Relaxed structures from a DFT study of HCHO adsorbed on Ni(111)

They can include metastable forms and reference structures, such as a clean host or a free molecule. Learned potentials proposed many of the starting structures, and made any amorphous part.

A slab (CH2Ni64O, net moment 39.3 μB), relaxed in rev-vdW-DF2 with the first 32 atoms held:
68
Lattice="9.8909 0 0 -4.9455 8.5658 0 0 0 22.5" pbc="T T F"
Ni 0 0 6
Ni 2.473 0 6
Ni 4.946 0 6
Ni 7.418 0 6
Ni -1.236 2.141 6
Ni 1.236 2.141 6
Ni 3.709 2.141 6
Ni 6.182 2.141 6
Ni -2.473 4.283 6
Ni 0 4.283 6
Ni 2.473 4.283 6
Ni 4.946 4.283 6
Ni -3.709 6.424 6
Ni -1.236 6.424 6
Ni 1.236 6.424 6
Ni 3.709 6.424 6
Ni 0 1.428 8.019
Ni 2.473 1.428 8.019
Ni 4.946 1.428 8.019
Ni 7.418 1.428 8.019
Ni -1.236 3.569 8.019
Ni 1.236 3.569 8.019
Ni 3.709 3.569 8.019
Ni 6.182 3.569 8.019
Ni -2.473 5.71 8.019
Ni 0 5.71 8.019
Ni 2.473 5.71 8.019
Ni 4.946 5.71 8.019
Ni -3.709 7.852 8.019
Ni -1.236 7.852 8.019
Ni 1.236 7.852 8.019
Ni 3.709 7.852 8.019
Ni 1.232 0.714 10.044
Ni 3.71 0.715 10.028
Ni 6.189 0.715 10.027
Ni 8.667 0.715 10.043
Ni 0.004 2.849 10.04
Ni 4.949 2.853 10.03
Ni -1.236 4.996 10.023
Ni 1.244 4.995 10.023
Ni 3.713 4.992 10.024
Ni 6.184 4.991 10.024
Ni -2.473 7.138 10.023
Ni 0.005 7.139 10.03
Ni 2.482 7.138 10.023
Ni 4.949 7.14 10.028
Ni 2.456 2.84 10.064
Ni 7.442 2.842 10.065
Ni 4.95 0.006 12.029
Ni 3.718 2.144 12.028
Ni 6.181 2.146 12.028
Ni -2.479 4.304 12.023
Ni 2.486 4.302 12.023
Ni 4.949 4.282 12.026
Ni 0.003 4.351 11.999
Ni -3.704 6.417 12.02
Ni -1.235 6.439 12.025
Ni 1.245 6.439 12.026
Ni 3.712 6.418 12.021
Ni -2.447 8.558 12.008
Ni 2.457 8.56 12.006
Ni -1.239 2.176 12.117
Ni 1.249 2.173 12.119
Ni 4.953 8.501 12.108
O 0.003 1.914 13.623
C -0.002 0.574 13.95
H 8.963 0.249 14.448
H 0.919 0.246 14.457

A slab (CH2Ni64O, net moment 39 μB), relaxed in rev-vdW-DF2 with the first 32 atoms held:
68
Lattice="9.8909 0 0 -4.9455 8.5658 0 0 0 22.5" pbc="T T F"
Ni 0 0 6
Ni 2.473 0 6
Ni 4.946 0 6
Ni 7.418 0 6
Ni -1.236 2.141 6
Ni 1.236 2.141 6
Ni 3.709 2.141 6
Ni 6.182 2.141 6
Ni -2.473 4.283 6
Ni 0 4.283 6
Ni 2.473 4.283 6
Ni 4.946 4.283 6
Ni -3.709 6.424 6
Ni -1.236 6.424 6
Ni 1.236 6.424 6
Ni 3.709 6.424 6
Ni 0 1.428 8.019
Ni 2.473 1.428 8.019
Ni 4.946 1.428 8.019
Ni 7.418 1.428 8.019
Ni -1.236 3.569 8.019
Ni 1.236 3.569 8.019
Ni 3.709 3.569 8.019
Ni 6.182 3.569 8.019
Ni -2.473 5.71 8.019
Ni 0 5.71 8.019
Ni 2.473 5.71 8.019
Ni 4.946 5.71 8.019
Ni -3.709 7.852 8.019
Ni -1.236 7.852 8.019
Ni 1.236 7.852 8.019
Ni 3.709 7.852 8.019
Ni 1.245 0.718 10.047
Ni 3.708 0.714 10.044
Ni 6.187 0.714 10.022
Ni 8.661 0.714 10.024
Ni 2.474 2.846 10.047
Ni 4.936 2.846 10.045
Ni 7.423 2.855 10.024
Ni -1.234 4.993 10.024
Ni 1.239 4.991 10.024
Ni 3.714 4.99 10.026
Ni 6.185 4.995 10.027
Ni 0.002 7.134 10.022
Ni 2.479 7.135 10.028
Ni 4.954 7.138 10.026
Ni -2.47 7.151 10.045
Ni 0.02 2.844 10.053
Ni 6.194 2.137 12.022
Ni 8.635 2.141 12.016
Ni -2.473 4.283 12.025
Ni -0.009 4.3 12.016
Ni 2.484 4.31 12.007
Ni 4.953 4.282 12.024
Ni -3.704 6.418 12.024
Ni -1.226 6.416 12.022
Ni 1.247 6.42 12.025
Ni 3.718 6.419 12.027
Ni 0.052 8.536 12.006
Ni 4.928 8.543 12.007
Ni 2.482 8.559 12.025
Ni 3.735 2.12 12.101
Ni 1.205 2.16 12.133
Ni -2.442 8.553 12.101
C 2.643 1.328 13.719
H 2.675 0.233 14.028
H 3.607 1.845 14.031
O 1.519 1.977 13.97

A slab (CH2Ni64O, net moment 39.3 μB), relaxed in rev-vdW-DF2 with the first 32 atoms held:
68
Lattice="9.8909 0 0 -4.9455 8.5658 0 0 0 22.5" pbc="T T F"
Ni 0 0 6
Ni 2.473 0 6
Ni 4.946 0 6
Ni 7.418 0 6
Ni -1.236 2.141 6
Ni 1.236 2.141 6
Ni 3.709 2.141 6
Ni 6.182 2.141 6
Ni -2.473 4.283 6
Ni 0 4.283 6
Ni 2.473 4.283 6
Ni 4.946 4.283 6
Ni -3.709 6.424 6
Ni -1.236 6.424 6
Ni 1.236 6.424 6
Ni 3.709 6.424 6
Ni 0 1.428 8.019
Ni 2.473 1.428 8.019
Ni 4.946 1.428 8.019
Ni 7.418 1.428 8.019
Ni -1.236 3.569 8.019
Ni 1.236 3.569 8.019
Ni 3.709 3.569 8.019
Ni 6.182 3.569 8.019
Ni -2.473 5.71 8.019
Ni 0 5.71 8.019
Ni 2.473 5.71 8.019
Ni 4.946 5.71 8.019
Ni -3.709 7.852 8.019
Ni -1.236 7.852 8.019
Ni 1.236 7.852 8.019
Ni 3.709 7.852 8.019
Ni 1.237 0.714 10.021
Ni 3.709 0.711 10.023
Ni 6.185 0.712 10.028
Ni 8.659 0.712 10.024
Ni 0.005 2.868 10.04
Ni 2.475 2.859 10.037
Ni 4.949 2.854 10.028
Ni 7.423 2.855 10.026
Ni 1.246 4.997 10.044
Ni 6.186 4.994 10.026
Ni -2.466 7.129 10.025
Ni 0.007 7.134 10.035
Ni 2.468 7.131 10.037
Ni 4.944 7.131 10.02
Ni -1.214 4.985 10.06
Ni 3.697 4.982 10.059
Ni 4.937 0.029 12.022
Ni 7.428 0.02 12.02
Ni 1.241 2.08 12.001
Ni 3.728 2.127 12.019
Ni 6.189 2.145 12.03
Ni 8.647 2.133 12.014
Ni 4.961 4.279 12.028
Ni 7.406 4.279 12.021
Ni -1.267 6.449 12.024
Ni 3.733 6.435 12.012
Ni 6.181 6.423 12.023
Ni -2.473 8.559 12.021
Ni 4.944 8.556 12.023
Ni -0.002 4.287 12.115
Ni 2.514 4.266 12.108
Ni 1.22 6.488 12.079
O 1.267 4.231 13.662
C 0.695 5.459 13.737
H 1.43 6.323 13.9
H -0.164 5.539 14.422

A slab (CH2Ni64O, net moment 39.2 μB), relaxed in rev-vdW-DF2 with the first 32 atoms held:
68
Lattice="9.8909 0 0 -4.9455 8.5658 0 0 0 22.5" pbc="T T F"
Ni 0 0 6
Ni 2.473 0 6
Ni 4.946 0 6
Ni 7.418 0 6
Ni -1.236 2.141 6
Ni 1.236 2.141 6
Ni 3.709 2.141 6
Ni 6.182 2.141 6
Ni -2.473 4.283 6
Ni 0 4.283 6
Ni 2.473 4.283 6
Ni 4.946 4.283 6
Ni -3.709 6.424 6
Ni -1.236 6.424 6
Ni 1.236 6.424 6
Ni 3.709 6.424 6
Ni 0 1.428 8.019
Ni 2.473 1.428 8.019
Ni 4.946 1.428 8.019
Ni 7.418 1.428 8.019
Ni -1.236 3.569 8.019
Ni 1.236 3.569 8.019
Ni 3.709 3.569 8.019
Ni 6.182 3.569 8.019
Ni -2.473 5.71 8.019
Ni 0 5.71 8.019
Ni 2.473 5.71 8.019
Ni 4.946 5.71 8.019
Ni -3.709 7.852 8.019
Ni -1.236 7.852 8.019
Ni 1.236 7.852 8.019
Ni 3.709 7.852 8.019
Ni 1.234 0.711 10.046
Ni 3.711 0.714 10.025
Ni 6.19 0.714 10.026
Ni 8.666 0.713 10.046
Ni 0.005 2.847 10.044
Ni 2.466 2.844 10.044
Ni 7.434 2.844 10.045
Ni 4.95 2.852 10.028
Ni -1.234 4.993 10.023
Ni 1.244 4.993 10.022
Ni 3.716 4.994 10.025
Ni 6.184 4.994 10.025
Ni -2.471 7.136 10.023
Ni 0.005 7.137 10.029
Ni 2.481 7.137 10.024
Ni 4.95 7.154 10.052
Ni 4.951 0.002 12.026
Ni 3.717 2.141 12.024
Ni 6.182 2.143 12.024
Ni -2.471 4.29 12.022
Ni 0.006 4.333 12.005
Ni 2.48 4.288 12.021
Ni 4.949 4.277 12.025
Ni -3.693 6.402 12.016
Ni -1.229 6.428 12.024
Ni 1.241 6.428 12.024
Ni 3.705 6.403 12.016
Ni -2.435 8.554 12.007
Ni 2.448 8.557 12.007
Ni -1.228 2.17 12.098
Ni 1.238 2.165 12.098
Ni 4.953 8.525 12.131
C 0.006 1.606 13.716
O -0.004 0.31 13.972
H -0.931 2.189 14.006
H 0.93 2.182 14.042

A slab (CH2Ni64O, net moment 39.1 μB), relaxed in rev-vdW-DF2 with the first 32 atoms held:
68
Lattice="9.8909 0 0 -4.9455 8.5658 0 0 0 22.5" pbc="T T F"
Ni 0 0 6
Ni 2.473 0 6
Ni 4.946 0 6
Ni 7.418 0 6
Ni -1.236 2.141 6
Ni 1.236 2.141 6
Ni 3.709 2.141 6
Ni 6.182 2.141 6
Ni -2.473 4.283 6
Ni 0 4.283 6
Ni 2.473 4.283 6
Ni 4.946 4.283 6
Ni -3.709 6.424 6
Ni -1.236 6.424 6
Ni 1.236 6.424 6
Ni 3.709 6.424 6
Ni 0 1.428 8.019
Ni 2.473 1.428 8.019
Ni 4.946 1.428 8.019
Ni 7.418 1.428 8.019
Ni -1.236 3.569 8.019
Ni 1.236 3.569 8.019
Ni 3.709 3.569 8.019
Ni 6.182 3.569 8.019
Ni -2.473 5.71 8.019
Ni 0 5.71 8.019
Ni 2.473 5.71 8.019
Ni 4.946 5.71 8.019
Ni -3.709 7.852 8.019
Ni -1.236 7.852 8.019
Ni 1.236 7.852 8.019
Ni 3.709 7.852 8.019
Ni 1.24 0.711 10.026
Ni 3.714 0.726 10.049
Ni 6.184 0.724 10.043
Ni 8.656 0.711 10.028
Ni 2.489 2.845 10.049
Ni 7.415 2.849 10.034
Ni 0.004 2.855 10.025
Ni 4.949 2.853 10.043
Ni -1.232 4.995 10.017
Ni 1.244 4.992 10.024
Ni 3.721 4.987 10.044
Ni 6.179 4.989 10.035
Ni -2.468 7.136 10.025
Ni 0.003 7.141 10.024
Ni 2.476 7.136 10.03
Ni 4.948 7.133 10.028
Ni -1.232 2.135 12.022
Ni 1.21 2.133 12.015
Ni -2.435 4.3 11.998
Ni 0 4.283 12.021
Ni 2.445 4.3 12.014
Ni -3.709 6.424 12.021
Ni -1.233 6.419 12.022
Ni 1.238 6.421 12.026
Ni 3.71 6.425 12.026
Ni -2.489 8.542 12.016
Ni 0.007 8.528 12.014
Ni 2.479 8.558 12.027
Ni 4.941 8.558 12.028
Ni 3.668 2.113 12.133
Ni 6.192 2.147 12.096
Ni 4.959 4.281 12.096
C 5.133 2.953 13.724
O 4.01 2.297 13.962
H 6.098 2.433 14.031
H 5.164 4.041 14.045
